Relaxed surfaces of Hf5Pd3 (P4/mmm)

Miller indices refer to the conventional cell with roughly a = 3.3 Å, c = 14.4 Å. A slab's termination, or an adsorbate's site, needn't be the most stable one. Unless it was free, the lattice is the bulk crystal's, which may come from another functional.

A (001) slab (10 Hf and 6 Pd atoms), relaxed in r2SCAN:
16
Lattice="4.6186 0 0 0 4.6186 0 0 0 29.312" pbc="T T F"
Pd 0 0 7.793
Hf 2.309 0 9.202
Hf 0 2.309 9.202
Hf 0 0 11.224
Hf 2.309 2.309 11.193
Pd 2.309 0 13.029
Pd 0 2.309 13.029
Hf 0 0 14.659
Hf 2.309 2.309 14.653
Pd 2.309 0 16.283
Pd 0 2.309 16.283
Hf 0 0 18.119
Hf 2.309 2.309 18.088
Hf 2.309 0 20.11
Hf 0 2.309 20.11
Pd 2.309 2.309 21.519

A (001) slab (5 Hf and 3 Pd atoms), relaxed in r2SCAN with the first 3 atoms held:
8
Lattice="3.2658 0 0 0 3.2658 0 0 0 27.5046" pbc="T T F"
Hf 0 0 12.567
Hf 1.633 1.633 14.575
Pd 0 0 16.286
Pd 1.633 1.633 7.658
Hf 0 0 9.119
Pd 1.633 1.633 10.87
Hf 1.633 1.633 18.002
Hf 0 0 19.929

A (104) slab (25 Hf and 15 Pd atoms), relaxed in r2SCAN:
40
Lattice="3.2658 0 0 0 19.3774 0 0 0 24.8634" pbc="T T F"
Hf 1.633 9.767 7.441
Hf 0 2.309 7.589
Hf 1.633 4.955 7.573
Pd 0 7.398 7.674
Hf 0 12.427 7.658
Hf 0 17.044 7.83
Pd 1.633 19.318 7.91
Pd 1.633 14.793 8.093
Pd 0 5.151 9.777
Hf 1.633 7.573 9.836
Hf 0 10.151 9.941
Pd 1.633 12.414 9.868
Hf 0 0.236 10.088
Hf 1.633 2.818 10.062
Pd 1.633 17.122 10.077
Hf 0 14.779 10.303
Hf 1.633 5.417 12.242
Pd 1.633 10.343 12.219
Pd 0 3.084 12.432
Hf 0 8.007 12.381
Hf 0 12.772 12.432
Hf 0 17.537 12.482
Hf 1.633 0.75 12.622
Pd 1.633 15.202 12.644
Hf 0 10.766 14.56
Hf 1.633 3.35 14.802
Hf 0 5.932 14.775
Pd 1.633 8.423 14.786
Hf 0 15.394 14.922
Pd 1.633 13.131 14.995
Hf 1.633 17.972 15.027
Pd 0 1.017 15.086
Pd 1.633 10.752 16.77
Pd 1.633 6.227 16.953
Hf 0 8.501 17.034
Hf 0 13.118 17.206
Pd 0 18.147 17.189
Hf 1.633 1.213 17.29
Hf 0 3.859 17.274
Hf 1.633 15.778 17.422

A (110) slab (25 Hf and 15 Pd atoms), relaxed in r2SCAN:
40
Lattice="4.6186 0 0 0 14.312 0 0 0 24.2371" pbc="T T F"
Hf 0 0 7.31
Pd 2.309 1.621 7.619
Hf 0 3.282 7.647
Hf 2.309 5.515 7.628
Pd 0 7.156 7.626
Hf 2.309 8.797 7.628
Hf 0 11.03 7.647
Pd 2.309 12.691 7.619
Pd 0 1.478 9.66
Pd 0 12.834 9.66
Hf 2.309 0 9.778
Hf 2.309 3.424 9.814
Hf 0 5.41 9.817
Pd 2.309 7.156 9.77
Hf 0 8.902 9.817
Hf 2.309 10.888 9.814
Hf 0 0 12.119
Pd 2.309 1.617 12.119
Hf 0 3.39 12.119
Hf 2.309 5.423 12.119
Pd 0 7.156 12.119
Hf 2.309 8.889 12.119
Hf 0 10.922 12.119
Pd 2.309 12.695 12.119
Hf 2.309 3.424 14.423
Hf 0 5.41 14.42
Hf 0 8.902 14.42
Hf 2.309 10.888 14.423
Hf 2.309 0 14.459
Pd 2.309 7.156 14.467
Pd 0 1.478 14.577
Pd 0 12.834 14.577
Pd 2.309 1.621 16.618
Hf 0 3.282 16.59
Hf 2.309 5.515 16.609
Pd 0 7.156 16.611
Hf 2.309 8.797 16.609
Hf 0 11.03 16.59
Pd 2.309 12.691 16.618
Hf 0 0 16.927

A (103) slab (40 Hf and 24 Pd atoms), relaxed in r2SCAN:
64
Lattice="6.5316 0 0 0 17.3442 0 0 0 25.7794" pbc="T T F"
Pd 0 5.66 7.583
Hf 1.597 3.429 7.969
Hf 4.934 3.429 7.969
Hf 0 0.816 8.216
Hf 3.266 0.83 8.203
Pd 1.64 15.908 8.828
Pd 4.892 15.908 8.828
Hf 0 13.678 8.945
Hf 3.266 13.677 8.952
Hf 3.266 9.039 9.438
Hf 0 9.036 9.458
Pd 1.627 11.468 9.52
Pd 4.905 11.468 9.52
Hf 1.626 6.406 9.66
Hf 4.906 6.406 9.66
Pd 3.266 4.03 10.006
Pd 0 3.916 10.122
Hf 1.638 1.625 10.613
Hf 4.893 1.625 10.613
Hf 0 16.433 10.976
Hf 3.266 16.431 10.981
Pd 1.619 14.014 11.246
Pd 4.913 14.014 11.246
Pd 1.659 9.378 11.65
Pd 4.872 9.378 11.65
Hf 0 11.78 11.671
Hf 3.266 11.798 11.659
Hf 0 7.134 12.121
Hf 3.266 7.134 12.126
Hf 1.638 4.545 12.363
Hf 4.893 4.545 12.363
Pd 0 2.214 12.91
Pd 3.266 2.217 12.87
Hf 1.627 17.23 13.416
Hf 4.904 17.23 13.416
Hf 0 14.641 13.654
Hf 3.266 14.64 13.658
Hf 0 9.977 14.121
Hf 3.266 9.995 14.108
Pd 1.606 12.397 14.13
Pd 4.925 12.397 14.13
Pd 1.647 7.76 14.534
Pd 4.885 7.76 14.534
Hf 0 5.344 14.799
Hf 3.266 5.342 14.804
Hf 1.627 2.806 15.167
Hf 4.904 2.806 15.167
Pd 3.266 0.514 15.657
Pd 0 0.4 15.774
Hf 1.64 15.369 16.119
Hf 4.892 15.369 16.119
Pd 1.639 10.306 16.26
Pd 4.893 10.306 16.26
Hf 0 12.736 16.341
Hf 3.266 12.739 16.321
Hf 0 8.098 16.828
Hf 3.266 8.097 16.834
Pd 1.626 5.866 16.951
Pd 4.905 5.866 16.951
Hf 0 3.6 17.577
Hf 3.266 3.614 17.564
Hf 1.669 1.002 17.81
Hf 4.863 1.002 17.81
Pd 3.266 16.115 18.197
